Relaxed point defects in BeHg2Te3 (Cc)

Each is one defect in a periodic cell, named by the atoms that it adds and removes. Nearby atoms may have rearranged, and its site needn't be the most stable one. Unless it was free, the lattice is the bulk crystal's, which may come from another functional.

One Te vacancy (Be8Hg16Te23, charge +2), relaxed in r2SCAN+rVV10:
47
Lattice="-6.2526 -6.6375 7.0711 -6.2526 6.6375 7.0711 -8.8703 -6.6375 -7.2346" pbc="T T T"
Te -8.873 -5.787 -4.771
Be -10.099 -7.652 -3.715
Hg -10.471 -3.896 -3.607
Te -10.14 -7.462 -1.232
Te -13.947 -10.301 -0.905
Te -10.184 -3.63 -0.87
Te -13.702 -5.484 -0.843
Hg -11.212 -9.818 -0.246
Hg -11.405 -1.222 -0.18
Be -11.373 -5.652 -0.128
Hg -7.453 -3.229 -0.124
Hg -3.724 -1.184 -0.032
Te -11.369 -5.756 2.353
Te -7.625 0.825 2.377
Te -11.474 -9.64 2.588
Te -15.177 -2.999 2.582
Te -11.178 -1.133 2.636
Te -7.666 -2.97 2.671
Te -3.561 -1.109 2.785
Hg -8.7 -5.435 3.412
Be -8.891 -0.995 3.424
Hg -12.507 1.18 3.429
Hg -8.758 3.167 3.384
Hg -16.698 -5.071 3.528
Hg -12.511 -3.449 3.451
Hg -4.995 -3.414 3.482
Hg -5.016 1.181 3.506
Be -12.037 -7.614 3.641
Te -20.233 -7.47 5.847
Te -12.628 -7.49 5.936
Te -8.925 -0.844 5.901
Te -16.149 -5.595 6.186
Te -12.698 -3.615 6.221
Te -12.37 1.097 6.234
Te -8.939 3.005 6.21
Te -8.609 -5.518 6.257
Hg -6.236 -1.197 6.516
Hg -9.994 -3.218 6.907
Hg -13.813 -1.176 6.948
Be -13.834 -5.614 6.973
Be -10.079 1.027 7.017
Hg -6.305 3.476 6.99
Be -6.346 -5.621 7.075
Te -10.155 0.822 9.5
Te -10.229 -2.961 9.745
Te -13.631 -1.132 9.781
Be -11.365 -0.994 10.638

One Te vacancy (Be8Hg16Te23, charge -2), relaxed in r2SCAN+rVV10:
47
Lattice="-6.2526 -6.6375 7.0711 -6.2526 6.6375 7.0711 -8.8703 -6.6375 -7.2346" pbc="T T T"
Te -8.998 -5.565 -4.544
Be -10.137 -7.587 -3.658
Hg -10.1 -3.146 -3.225
Te -10.093 -7.611 -1.163
Te -6.591 -1.085 -1.075
Te -14.058 -10.209 -0.993
Te -13.475 -5.364 -0.907
Hg -10.735 -1.642 -0.901
Te -6.219 -5.256 -0.789
Hg -9.486 -4.265 -0.281
Hg -14.998 -3.046 -0.205
Hg -3.968 -1.19 -0.161
Be -15.168 -12.19 -0.052
Hg -11.366 -9.866 -0.144
Be -11.253 -5.864 0.034
Te -11.077 -1.108 2.329
Te -7.75 -2.973 2.368
Te -7.582 0.877 2.387
Te -11.351 -5.854 2.484
Te -14.886 -7.683 2.569
Te -15.16 -2.929 2.632
Te -11.487 -9.671 2.682
Te -3.57 -1.156 2.741
Hg -12.378 -3.345 3.339
Hg -5.162 -3.442 3.355
Be -8.861 -1.043 3.375
Hg -4.923 1.182 3.425
Hg -8.774 3.217 3.422
Hg -16.268 -5.384 3.451
Hg -8.642 -5.358 3.487
Hg -12.486 1.037 3.476
Be -12.641 -7.652 3.557
Te -20.064 -7.349 5.912
Te -8.868 -0.78 5.895
Te -12.572 -3.643 6.178
Te -8.589 -5.558 6.335
Te -16.138 -5.496 6.277
Te -8.843 3.044 6.269
Be -13.789 -5.645 6.928
Hg -13.546 -1.114 6.851
Hg -6.162 -1.013 6.911
Hg -9.878 -3.162 7.013
Be -10.136 1.061 6.996
Te -10.068 0.88 9.52
Te -13.592 -1.1 9.769
Te -10.101 -2.941 9.864
Be -11.339 -0.946 10.662

One Te vacancy (Be8Hg16Te23, charge +1, atomic moments summing to 0.6 μB), relaxed in r2SCAN+rVV10:
47
Lattice="-6.2526 -6.6375 7.0711 -6.2526 6.6375 7.0711 -8.8703 -6.6375 -7.2346" pbc="T T T"
Te -8.881 -5.794 -4.771
Be -10.121 -7.655 -3.698
Hg -10.434 -3.834 -3.619
Te -10.166 -7.439 -1.207
Te -13.966 -10.251 -0.887
Te -10.221 -3.566 -0.861
Te -13.737 -5.433 -0.793
Hg -11.34 -1.059 -0.163
Be -11.396 -5.617 -0.108
Hg -7.499 -3.215 -0.108
Hg -15.155 -3.048 -0.066
Hg -3.725 -1.198 -0.01
Te -11.422 -5.67 2.378
Te -7.66 0.878 2.396
Te -11.523 -9.592 2.52
Te -15.403 -3.152 2.691
Te -7.61 -2.96 2.701
Te -11.161 -1.112 2.656
Te -3.593 -1.052 2.808
Hg -16.043 -6.17 2.969
Hg -8.752 -5.393 3.407
Hg -12.725 -3.334 3.39
Be -8.868 -0.993 3.447
Hg -12.509 1.217 3.435
Hg -8.845 3.216 3.417
Hg -4.882 -3.444 3.493
Be -12.087 -7.577 3.619
Hg -5.08 1.209 3.58
Te -20.218 -7.446 5.843
Te -12.626 -7.486 5.934
Te -8.935 -0.836 5.938
Te -16.061 -5.586 5.953
Te -12.702 -3.602 6.211
Te -12.387 1.114 6.242
Te -8.917 3.008 6.229
Te -8.612 -5.524 6.258
Hg -17.409 -3.271 6.701
Hg -6.257 -1.153 6.701
Hg -10.013 -3.227 6.916
Be -13.861 -5.605 6.982
Hg -13.829 -1.172 6.978
Be -6.337 -5.6 7.068
Be -10.108 1.04 7.06
Te -10.067 0.824 9.522
Te -10.242 -2.955 9.752
Te -13.657 -1.106 9.804
Be -11.364 -0.946 10.607

One Te vacancy (Be8Hg16Te23, charge -1, atomic moments summing to 0.6 μB), relaxed in r2SCAN+rVV10:
47
Lattice="-6.2526 -6.6375 7.0711 -6.2526 6.6375 7.0711 -8.8703 -6.6375 -7.2346" pbc="T T T"
Te -8.987 -5.572 -4.553
Be -10.132 -7.585 -3.657
Hg -10.101 -3.167 -3.222
Te -10.085 -7.574 -1.17
Te -6.573 -1.079 -1.106
Te -14.04 -10.216 -1.001
Te -13.512 -5.397 -0.892
Te -6.237 -5.24 -0.797
Hg -10.88 -1.543 -0.806
Hg -9.453 -4.091 -0.299
Hg -15.042 -3.097 -0.195
Hg -3.968 -1.188 -0.151
Hg -11.372 -9.843 -0.101
Be -15.137 -12.19 -0.049
Be -11.264 -5.815 -0.006
Te -7.744 -2.989 2.359
Te -11.081 -1.111 2.353
Te -7.587 0.862 2.376
Te -11.321 -5.816 2.45
Te -14.892 -7.699 2.606
Te -15.152 -2.927 2.636
Te -11.462 -9.673 2.697
Te -3.563 -1.152 2.737
Hg -5.137 -3.434 3.35
Hg -16.291 -5.374 3.39
Hg -12.389 -3.351 3.355
Be -8.853 -1.061 3.372
Hg -4.951 1.158 3.435
Hg -8.74 3.206 3.427
Be -12.62 -7.646 3.513
Hg -8.613 -5.371 3.5
Hg -12.498 1.045 3.471
Te -20.076 -7.409 5.905
Te -8.878 -0.796 5.903
Te -16.112 -5.48 6.219
Te -12.564 -3.635 6.186
Te -8.562 -5.576 6.338
Te -8.868 3.037 6.268
Hg -13.544 -1.104 6.85
Be -13.774 -5.655 6.914
Hg -6.198 -1.055 6.938
Hg -9.867 -3.188 7.019
Be -10.148 1.051 7.008
Te -10.076 0.869 9.519
Te -13.577 -1.116 9.765
Te -10.085 -2.972 9.892
Be -11.323 -0.974 10.655

One Te vacancy (Be8Hg16Te23, charge -3, atomic moments summing to 0.6 μB), relaxed in r2SCAN+rVV10:
47
Lattice="-6.2526 -6.6375 7.0711 -6.2526 6.6375 7.0711 -8.8703 -6.6375 -7.2346" pbc="T T T"
Te -8.94 -5.686 -4.716
Be -10.125 -7.597 -3.724
Hg -10.003 -3.374 -3.047
Te -10.083 -7.547 -1.211
Te -6.608 -1.073 -1.072
Te -14.045 -10.199 -0.986
Te -13.471 -5.361 -0.935
Te -6.244 -5.219 -0.74
Hg -10.652 -1.686 -0.732
Hg -15.02 -7.635 -0.266
Hg -11.319 -9.819 -0.192
Hg -9.508 -4.277 -0.227
Hg -14.975 -3.028 -0.224
Hg -3.976 -1.153 -0.168
Be -11.266 -5.855 0.042
Te -7.746 -2.942 2.392
Te -11.08 -1.052 2.444
Te -7.577 0.887 2.395
Te -11.386 -5.867 2.491
Te -14.918 -7.755 2.586
Te -15.18 -2.977 2.613
Te -11.508 -9.663 2.666
Te -3.579 -1.137 2.731
Hg -12.384 -3.337 3.312
Hg -5.166 -3.435 3.388
Be -8.851 -1.025 3.429
Hg -4.882 1.257 3.378
Hg -8.803 3.217 3.421
Hg -16.247 -5.442 3.451
Hg -8.673 -5.343 3.454
Hg -12.539 1.069 3.525
Be -12.678 -7.657 3.552
Te -20.038 -7.366 5.83
Te -8.858 -0.761 5.927
Te -12.606 -3.646 6.161
Te -16.179 -5.499 6.281
Te -8.594 -5.536 6.302
Te -8.848 3.068 6.273
Hg -13.55 -1.105 6.843
Be -13.832 -5.638 6.929
Hg -9.915 -3.15 7.026
Be -10.142 1.086 6.997
Be -6.27 -5.618 7.09
Te -10.074 0.897 9.508
Te -10.026 -2.896 9.849
Te -13.618 -1.094 9.754
Be -11.346 -0.963 10.599

One Hg vacancy (Be8Hg15Te24, charge -2), relaxed in r2SCAN+rVV10:
47
Lattice="-6.2526 -6.6375 7.0711 -6.2526 6.6375 7.0711 -8.8703 -6.6375 -7.2346" pbc="T T T"
Te -8.921 -5.789 -4.773
Be -10.14 -7.653 -3.712
Hg -10.01 -3.516 -3.512
Te -10.18 -7.474 -1.225
Te -13.95 -10.272 -0.924
Te -13.694 -5.491 -0.914
Te -10.457 -3.366 -0.781
Hg -14.985 -3.046 -0.254
Be -11.347 -5.562 -0.168
Hg -7.746 -3.233 -0.223
Hg -3.769 -1.195 -0.123
Te -11.433 -5.78 2.34
Te -11.047 -1.147 2.382
Te -7.611 0.844 2.401
Te -11.483 -9.651 2.595
Te -14.95 -7.784 2.634
Te -15.232 -3.033 2.605
Te -7.643 -2.994 2.669
Te -3.589 -1.124 2.744
Hg -12.451 -3.301 3.339
Hg -12.428 1.043 3.303
Be -12.645 -7.65 3.415
Hg -8.799 -5.442 3.39
Hg -8.814 3.186 3.411
Hg -4.973 -3.48 3.489
Be -8.895 -1.019 3.472
Hg -4.971 1.219 3.459
Hg -16.268 -5.455 3.587
Te -12.666 -7.519 5.91
Te -20.052 -7.393 5.851
Te -8.878 -0.853 5.959
Te -12.749 -3.663 6.164
Te -12.385 1.164 6.187
Te -16.304 -5.832 6.342
Te -8.633 -5.488 6.257
Te -8.859 2.993 6.252
Hg -17.351 -3.316 6.806
Hg -13.784 -1.162 6.895
Be -13.966 -5.657 6.954
Be -6.315 -5.655 7.011
Hg -10.075 -3.186 7.012
Hg -6.206 -1.184 7.011
Be -10.091 1.02 7.042
Te -10.057 0.832 9.526
Te -10.112 -2.958 9.827
Te -13.631 -1.124 9.758
Be -11.36 -0.976 10.64

One interstitial Te atom (Be8Hg16Te25, charge -2), loosely relaxed in r2SCAN+rVV10:
49
Lattice="-6.2526 -6.6375 7.0711 -6.2526 6.6375 7.0711 -8.8703 -6.6375 -7.2346" pbc="T T T"
Te -10.003 -5.448 -4.794
Be -10.383 -7.556 -3.736
Hg -10.169 -3.15 -3.319
Te -10.28 -7.501 -1.282
Te -13.942 -10.286 -0.983
Te -13.664 -5.51 -0.981
Te -10.183 -3.552 -0.609
Be -15.039 -12.334 -0.197
Be -11.406 -5.623 -0.155
Hg -7.376 -3.202 -0.154
Hg -3.67 -1.156 -0.088
Hg -14.932 -7.852 -0.043
Hg -11.35 -1.158 0.242
Te -13.521 -0.021 1.41
Te -11.533 -5.771 2.31
Te -15.237 -2.807 2.436
Te -7.588 0.789 2.415
Te -11.346 -9.55 2.651
Te -14.897 -7.695 2.747
Te -7.594 -3.134 2.679
Te -3.777 -1.291 2.738
Te -10.737 -1.287 3.198
Hg -16.214 -5.221 3.328
Hg -12.608 -3.378 3.329
Hg -8.952 -5.508 3.385
Hg -4.998 -3.697 3.428
Hg -4.937 1.197 3.36
Hg -8.641 3.177 3.433
Be -12.607 -7.641 3.468
Hg -12.196 1.21 3.475
Be -8.475 -1.136 3.7
Te -12.567 -7.465 5.93
Te -8.553 -5.522 6.131
Te -8.628 -0.878 6.119
Te -16.111 -5.59 6.186
Te -12.648 -3.693 6.172
Te -12.334 1.065 6.244
Te -8.855 2.991 6.228
Hg -13.914 -1.263 6.649
Hg -6.064 3.586 6.727
Hg -17.514 -3.291 6.905
Be -13.849 -5.635 7.004
Hg -9.929 -3.257 6.963
Be -9.997 0.985 6.991
Te -9.978 0.743 9.41
Te -13.819 -1.104 9.45
Te -10.22 -2.937 9.744
Be -11.56 -1.004 10.158
Te -11.504 -0.769 12.503

One interstitial Te atom (Be8Hg16Te25, charge -1, atomic moments summing to 0.6 μB), loosely relaxed in r2SCAN+rVV10:
49
Lattice="-6.2526 -6.6375 7.0711 -6.2526 6.6375 7.0711 -8.8703 -6.6375 -7.2346" pbc="T T T"
Te -10.126 -5.56 -4.564
Be -10.478 -7.688 -3.566
Hg -10.063 -3.149 -3.236
Te -10.243 -7.526 -1.165
Te -13.879 -10.232 -1.104
Te -13.66 -5.507 -0.959
Te -10.257 -3.506 -0.549
Hg -15.007 -7.848 -0.177
Hg -7.461 -3.179 -0.157
Be -11.394 -5.625 -0.115
Hg -3.658 -1.164 -0.06
Hg -11.601 -1.031 0.085
Te -13.847 0.274 1.544
Te -11.52 -5.755 2.355
Te -7.589 0.809 2.393
Te -15.27 -2.841 2.528
Te -11.265 -9.489 2.655
Te -14.869 -7.761 2.65
Te -7.649 -3.126 2.676
Te -3.835 -1.302 2.757
Te -10.851 -1.225 2.946
Hg -16.16 -5.323 3.337
Hg -5.039 -3.735 3.323
Hg -8.926 -5.521 3.413
Hg -12.611 -3.37 3.378
Hg -4.966 1.209 3.395
Hg -8.541 3.227 3.417
Be -12.608 -7.635 3.472
Hg -12.023 1.285 3.477
Be -8.587 -1.1 3.587
Te -12.563 -7.475 5.93
Te -8.73 -0.886 6.008
Te -16.112 -5.594 6.178
Te -8.453 -5.57 6.161
Te -12.614 -3.689 6.195
Te -12.348 1.113 6.238
Te -8.867 2.989 6.207
Be -6.025 -5.698 6.698
Hg -13.828 -1.235 6.683
Hg -17.499 -3.305 6.939
Hg -9.871 -3.291 6.937
Hg -6.156 3.512 6.905
Be -13.838 -5.649 6.993
Be -10.021 0.982 6.978
Te -9.925 0.74 9.399
Te -13.693 -1.064 9.503
Te -10.122 -2.991 9.711
Be -11.415 -1.043 10.183
Te -11.366 -0.939 12.559

One interstitial Hg atom (Be8Hg17Te24, charge +2), loosely relaxed in r2SCAN+rVV10:
49
Lattice="-6.2526 -6.6375 7.0711 -6.2526 6.6375 7.0711 -8.8703 -6.6375 -7.2346" pbc="T T T"
Te -8.991 -5.773 -4.828
Be -10.136 -7.638 -3.748
Hg -10.057 -3.44 -3.739
Te -10.099 -7.403 -1.279
Te -13.925 -10.241 -0.976
Te -13.683 -5.566 -0.915
Te -10.225 -3.645 -0.943
Be -11.387 -5.636 -0.154
Hg -7.558 -3.195 -0.189
Hg -14.64 -3.088 -0.211
Hg -11.27 -1.182 -0.18
Hg -3.763 -1.153 -0.061
Te -11.701 -9.628 2.312
Te -11.481 -5.795 2.309
Te -7.391 0.449 2.282
Te -15.207 -2.982 2.549
Te -15.008 -7.741 2.564
Te -7.706 -3.064 2.643
Te -11.166 -1.142 2.644
Te -3.562 -1.18 2.754
Be -12.723 -7.653 3.329
Hg -16.334 -5.418 3.258
Hg -12.638 1.128 3.255
Hg -12.566 -3.45 3.384
Hg -9.026 -5.382 3.54
Hg -5.043 -3.457 3.458
Be -8.911 -1.073 3.489
Hg -4.649 1.214 3.527
Hg -9.912 3.357 4.204
Te -12.584 -7.554 5.787
Te -20.119 -7.345 5.772
Te -8.873 -0.846 5.931
Te -16.076 -5.59 6.106
Te -12.298 1.215 6.113
Te -12.692 -3.654 6.186
Te -8.602 -5.487 6.286
Hg -17.372 -3.213 6.495
Te -8.676 2.995 6.498
Hg -13.691 -1.092 6.75
Be -13.795 -5.741 6.893
Be -6.283 -5.576 7.025
Hg -10.032 -3.171 6.953
Hg -6.292 -1.227 6.974
Be -10.053 1.021 7.035
Te -10.083 0.889 9.486
Hg -13.733 -3.553 9.683
Te -13.585 -0.875 9.68
Te -10.124 -2.909 9.769
Be -11.302 -0.908 10.548

One interstitial Hg atom (Be8Hg17Te24, charge +1, atomic moments summing to 0.6 μB), relaxed in r2SCAN+rVV10:
49
Lattice="-6.2526 -6.6375 7.0711 -6.2526 6.6375 7.0711 -8.8703 -6.6375 -7.2346" pbc="T T T"
Te -9.019 -5.782 -4.815
Hg -10.048 -3.412 -3.772
Be -10.134 -7.656 -3.715
Te -10.105 -7.43 -1.244
Te -13.942 -10.266 -0.989
Te -10.205 -3.648 -0.96
Te -13.676 -5.549 -0.927
Be -11.38 -5.627 -0.155
Hg -7.531 -3.204 -0.175
Hg -14.76 -3.115 -0.224
Hg -11.23 -1.167 -0.228
Hg -3.807 -1.141 -0.037
Te -7.26 0.367 2.218
Te -11.454 -5.804 2.309
Te -11.877 -9.629 2.369
Te -15.036 -7.68 2.562
Te -15.134 -2.943 2.578
Te -11.103 -1.109 2.611
Te -7.757 -3.102 2.652
Te -3.557 -1.177 2.792
Hg -16.352 -5.345 3.231
Be -12.769 -7.605 3.326
Hg -12.664 1.075 3.257
Hg -12.473 -3.429 3.377
Hg -5.092 -3.438 3.441
Hg -8.953 -5.491 3.511
Be -8.84 -1.037 3.454
Hg -4.704 1.237 3.501
Hg -9.878 3.253 4.139
Te -12.604 -7.545 5.767
Te -20.123 -7.378 5.802
Te -8.847 -0.815 5.918
Te -16.065 -5.537 6.112
Te -12.285 1.206 6.102
Te -12.659 -3.649 6.179
Te -8.611 -5.504 6.284
Te -8.748 3.02 6.589
Hg -17.407 -3.206 6.664
Hg -13.681 -1.099 6.752
Be -13.784 -5.732 6.888
Hg -9.992 -3.148 6.945
Be -6.297 -5.593 7.032
Hg -6.257 -1.225 6.964
Be -10.054 1.017 7.062
Te -10.089 0.9 9.514
Hg -13.942 -3.585 9.599
Te -13.466 -0.852 9.637
Te -10.107 -2.906 9.768
Be -11.263 -0.911 10.581

One interstitial Be atom (Be9Hg16Te24, charge +2), relaxed in r2SCAN+rVV10:
49
Lattice="-6.2526 -6.6375 7.0711 -6.2526 6.6375 7.0711 -8.8703 -6.6375 -7.2346" pbc="T T T"
Te -8.937 -5.803 -4.704
Hg -10.065 -3.449 -3.715
Be -10.204 -7.615 -3.624
Te -10.171 -7.44 -1.166
Te -14.014 -10.261 -0.89
Te -10.152 -3.692 -0.883
Te -13.715 -5.507 -0.797
Hg -11.42 -1.321 -0.415
Hg -11.387 -9.686 -0.111
Be -11.413 -5.616 -0.057
Hg -7.467 -3.153 -0.086
Hg -3.766 -1.149 -0.113
Be -9.746 0.363 1.459
Te -11.325 -5.823 2.398
Te -7.592 0.844 2.462
Te -15.265 -2.951 2.633
Te -11.464 -9.621 2.699
Te -14.929 -7.744 2.705
Te -7.706 -2.979 2.717
Te -11.189 -1.131 2.663
Te -3.604 -1.131 2.753
Hg -16.405 -5.447 2.988
Hg -12.585 1.22 3.43
Be -12.619 -7.612 3.481
Hg -8.704 -5.449 3.504
Hg -12.758 -3.762 3.484
Be -8.887 -1.018 3.544
Hg -8.781 3.235 3.492
Hg -5.054 -3.375 3.554
Hg -4.47 1.286 3.685
Te -20.272 -7.447 5.856
Te -12.64 -7.445 5.945
Te -8.879 -0.802 6.001
Te -12.398 1.148 6.239
Te -16.207 -5.484 6.283
Te -8.599 -5.491 6.327
Te -12.7 -3.587 6.264
Te -8.933 3.015 6.288
Hg -9.989 -3.173 6.938
Be -13.853 -5.612 7.007
Hg -13.811 -1.129 6.96
Hg -6.256 3.469 7.013
Hg -6.283 -1.198 7.077
Be -10.127 1.028 7.059
Be -6.323 -5.598 7.15
Te -10.214 0.912 9.534
Te -10.112 -2.882 9.773
Te -13.63 -1.125 9.794
Be -11.365 -0.976 10.627

One interstitial Be atom (Be9Hg16Te24, charge +1, atomic moments summing to 0.6 μB), relaxed in r2SCAN+rVV10:
49
Lattice="-6.2526 -6.6375 7.0711 -6.2526 6.6375 7.0711 -8.8703 -6.6375 -7.2346" pbc="T T T"
Te -9.009 -5.818 -4.703
Be -10.252 -7.645 -3.631
Hg -10.065 -3.455 -3.645
Te -10.174 -7.461 -1.176
Te -14.018 -10.274 -0.886
Te -13.687 -5.491 -0.849
Te -10.166 -3.681 -0.835
Hg -11.413 -1.275 -0.34
Hg -15.091 -7.802 -0.16
Hg -11.378 -9.721 -0.116
Be -11.404 -5.655 -0.059
Hg -15.114 -3.199 -0.087
Hg -7.47 -3.151 -0.055
Hg -3.723 -1.172 -0.112
Be -9.692 0.504 1.405
Te -11.323 -5.876 2.379
Te -7.552 0.887 2.473
Te -11.478 -9.629 2.706
Te -14.925 -7.765 2.707
Te -15.291 -2.993 2.728
Te -7.726 -2.978 2.747
Te -11.113 -0.93 2.659
Te -3.615 -1.178 2.753
Hg -16.443 -5.48 2.979
Hg -12.523 -3.47 3.198
Be -12.624 -7.609 3.491
Hg -8.746 -5.467 3.494
Hg -5.07 -3.424 3.543
Hg -4.637 1.243 3.548
Hg -12.722 1.294 3.49
Hg -8.797 3.254 3.522
Be -8.837 -0.967 3.56
Te -20.287 -7.483 5.884
Te -12.619 -7.461 5.957
Te -8.855 -0.819 6.02
Te -12.669 -3.64 6.146
Te -16.16 -5.465 6.211
Te -8.611 -5.479 6.325
Te -12.441 1.113 6.281
Te -8.919 2.975 6.313
Hg -13.8 -1.246 6.94
Be -13.808 -5.592 6.998
Hg -10.042 -3.163 6.983
Be -10.15 0.997 7.049
Be -6.337 -5.612 7.144
Te -10.252 0.858 9.53
Te -10.091 -2.889 9.813
Te -13.63 -1.134 9.79
Be -11.379 -1.012 10.645

Te in place of one Hg atom (Be8Hg15Te25, charge +2), relaxed in r2SCAN+rVV10:
48
Lattice="-6.2526 -6.6375 7.0711 -6.2526 6.6375 7.0711 -8.8703 -6.6375 -7.2346" pbc="T T T"
Te -8.974 -5.778 -4.746
Be -10.183 -7.636 -3.667
Te -10.197 -7.469 -1.204
Te -14.038 -10.273 -0.977
Te -13.703 -5.484 -0.945
Te -10.097 -3.651 -0.885
Hg -11.436 -9.774 -0.126
Be -11.443 -5.629 -0.104
Hg -7.296 -3.168 -0.087
Hg -3.699 -1.179 -0.103
Te -11.357 -1.152 -0.034
Te -11.372 -5.817 2.346
Te -7.565 0.817 2.411
Te -14.886 -7.771 2.625
Te -15.231 -2.98 2.617
Te -11.391 -9.641 2.666
Te -7.644 -3.013 2.681
Te -3.571 -1.138 2.732
Te -11.106 -1.126 2.872
Hg -16.349 -5.477 3.131
Hg -16.374 -10.032 3.268
Be -12.599 -7.653 3.431
Hg -8.744 -5.46 3.397
Hg -12.592 -3.565 3.368
Hg -4.956 -3.443 3.443
Hg -4.924 1.17 3.443
Hg -12.644 1.268 3.359
Hg -8.692 3.145 3.433
Be -8.738 -1.007 3.509
Te -12.578 -7.463 5.896
Te -8.847 -0.842 5.965
Te -16.081 -5.488 6.147
Te -8.644 -5.476 6.236
Te -12.75 -3.662 6.187
Te -12.409 1.066 6.186
Te -8.935 2.981 6.229
Hg -13.844 -1.209 6.934
Be -13.806 -5.694 7.042
Hg -10.023 -3.179 6.959
Hg -6.202 -1.16 7.016
Be -10.104 0.993 7
Hg -6.275 3.413 7.032
Be -6.381 -5.578 7.081
Te -10.131 0.843 9.472
Te -13.646 -1.14 9.742
Te -10.17 -2.986 9.781
Be -11.37 -0.997 10.511
Te -11.593 -0.819 12.967

Te in place of one Hg atom (Be8Hg15Te25, charge +1, atomic moments summing to 0.6 μB), relaxed in r2SCAN+rVV10:
48
Lattice="-6.2526 -6.6375 7.0711 -6.2526 6.6375 7.0711 -8.8703 -6.6375 -7.2346" pbc="T T T"
Te -8.953 -5.778 -4.769
Be -10.162 -7.653 -3.704
Te -10.225 -7.533 -1.237
Te -14.013 -10.236 -0.955
Te -13.678 -5.458 -0.951
Te -10.055 -3.733 -0.898
Hg -11.334 -9.901 -0.161
Hg -15.043 -7.762 -0.182
Be -11.4 -5.668 -0.141
Hg -7.257 -3.15 -0.094
Hg -3.72 -1.152 -0.118
Te -11.65 -1.619 0.138
Te -11.378 -5.802 2.33
Te -7.567 0.847 2.396
Te -11.414 -9.617 2.64
Te -14.904 -7.726 2.645
Te -15.22 -2.991 2.569
Te -7.631 -3.002 2.68
Te -3.57 -1.132 2.719
Te -11.065 -1.136 2.936
Hg -16.336 -10.027 3.267
Hg -12.595 1.25 3.328
Be -12.611 -7.635 3.425
Hg -8.754 -5.452 3.404
Hg -16.343 -5.432 3.375
Hg -12.586 -3.543 3.409
Hg -4.927 1.183 3.435
Hg -8.724 3.17 3.412
Hg -4.949 -3.451 3.467
Be -8.705 -0.982 3.52
Te -12.597 -7.42 5.891
Te -8.802 -0.819 5.981
Te -16.179 -5.578 6.221
Te -8.65 -5.448 6.242
Te -12.737 -3.638 6.218
Te -12.39 1.075 6.178
Te -8.953 3.006 6.213
Hg -13.889 -1.185 6.89
Be -13.883 -5.64 7.006
Be -6.374 -5.552 7.049
Hg -10.037 -3.136 6.952
Be -10.087 1.007 7.004
Hg -6.279 3.467 6.965
Te -10.084 0.865 9.472
Te -13.657 -1.122 9.7
Te -10.148 -2.972 9.782
Be -11.372 -0.965 10.456
Te -11.574 -0.772 12.9

Te in place of one Be atom (Be7Hg16Te25, charge +2), relaxed in r2SCAN+rVV10:
48
Lattice="-6.2526 -6.6375 7.0711 -6.2526 6.6375 7.0711 -8.8703 -6.6375 -7.2346" pbc="T T T"
Te -8.883 -5.703 -4.185
Be -10.182 -7.675 -3.583
Hg -10.185 -3.28 -3.582
Te -13.9 -10.092 -1.101
Te -10.243 -7.53 -1.14
Te -13.72 -5.526 -0.973
Te -10.206 -3.692 -0.819
Hg -7.492 -3.189 -0.159
Be -11.465 -5.663 -0.128
Hg -3.842 -1.251 -0.089
Hg -11.028 -1.186 -0.017
Te -11.457 -5.812 2.324
Te -7.637 0.832 2.382
Te -15.21 -2.938 2.584
Te -11.433 -9.62 2.719
Te -14.929 -7.759 2.651
Te -7.664 -2.969 2.668
Te -3.551 -1.103 2.727
Te -11.145 -1.143 2.758
Hg -8.781 -5.45 3.102
Hg -4.968 -3.468 3.196
Hg -16.281 -5.399 3.275
Hg -12.551 -3.488 3.365
Hg -5.033 1.15 3.43
Hg -8.727 3.169 3.414
Be -12.641 -7.638 3.452
Be -8.843 -0.993 3.483
Hg -12.353 1.203 3.547
Te -19.88 -7.797 5.619
Te -12.687 -7.465 5.911
Te -8.835 -0.801 5.941
Te -9.057 -5.441 5.998
Te -16.152 -5.503 6.132
Te -12.792 -3.613 6.171
Te -8.9 3.012 6.229
Te -12.347 1.114 6.338
Hg -10.18 -2.996 6.906
Hg -13.858 -1.153 6.931
Be -13.891 -5.624 6.996
Hg -6.25 3.413 7.03
Te -6.407 -5.752 7.068
Hg -17.452 -3.253 7.052
Hg -6.307 -1.107 7.107
Be -10.041 1.021 7.056
Te -10.025 0.805 9.494
Te -10.144 -3.067 9.697
Te -13.614 -1.142 9.772
Be -11.298 -1.066 10.42

Te in place of one Be atom (Be7Hg16Te25, charge +1, atomic moments summing to 0.6 μB), relaxed in r2SCAN+rVV10:
48
Lattice="-6.2526 -6.6375 7.0711 -6.2526 6.6375 7.0711 -8.8703 -6.6375 -7.2346" pbc="T T T"
Te -8.87 -5.709 -4.222
Be -10.166 -7.655 -3.541
Te -10.256 -7.54 -1.104
Te -14.048 -10.39 -1.007
Te -13.698 -5.554 -0.968
Te -10.207 -3.696 -0.856
Hg -15.049 -3.233 -0.222
Hg -3.979 -1.27 -0.192
Hg -11.473 -9.87 -0.149
Be -11.454 -5.654 -0.108
Hg -7.52 -3.242 -0.099
Hg -10.942 -1.144 -0.08
Te -11.424 -5.789 2.351
Te -7.604 0.851 2.375
Te -14.901 -7.74 2.539
Te -15.213 -2.949 2.601
Te -11.397 -9.577 2.66
Te -7.578 -2.932 2.699
Te -11.125 -1.134 2.715
Te -3.508 -1.079 2.669
Hg -8.741 -5.378 3.204
Hg -16.289 -5.443 3.268
Hg -16.4 -9.874 3.434
Be -12.653 -7.639 3.439
Hg -12.553 -3.463 3.366
Hg -4.975 1.149 3.437
Hg -8.703 3.191 3.393
Hg -4.843 -3.381 3.471
Be -8.834 -0.985 3.464
Hg -12.292 1.246 3.5
Te -19.826 -7.741 5.64
Te -12.811 -7.493 5.888
Te -8.768 -0.735 5.92
Te -16.137 -5.411 6.133
Te -9.156 -5.398 6.065
Te -12.769 -3.569 6.18
Te -8.874 3.053 6.218
Te -12.337 1.109 6.3
Hg -10.159 -2.872 6.915
Hg -6.136 -1.284 6.913
Be -13.883 -5.581 6.99
Hg -13.891 -1.134 6.966
Be -10.02 1.059 7.035
Te -6.809 -6.403 7.304
Te -10.047 0.874 9.48
Te -10.149 -3.03 9.707
Te -13.599 -1.093 9.801
Be -11.272 -1.009 10.44
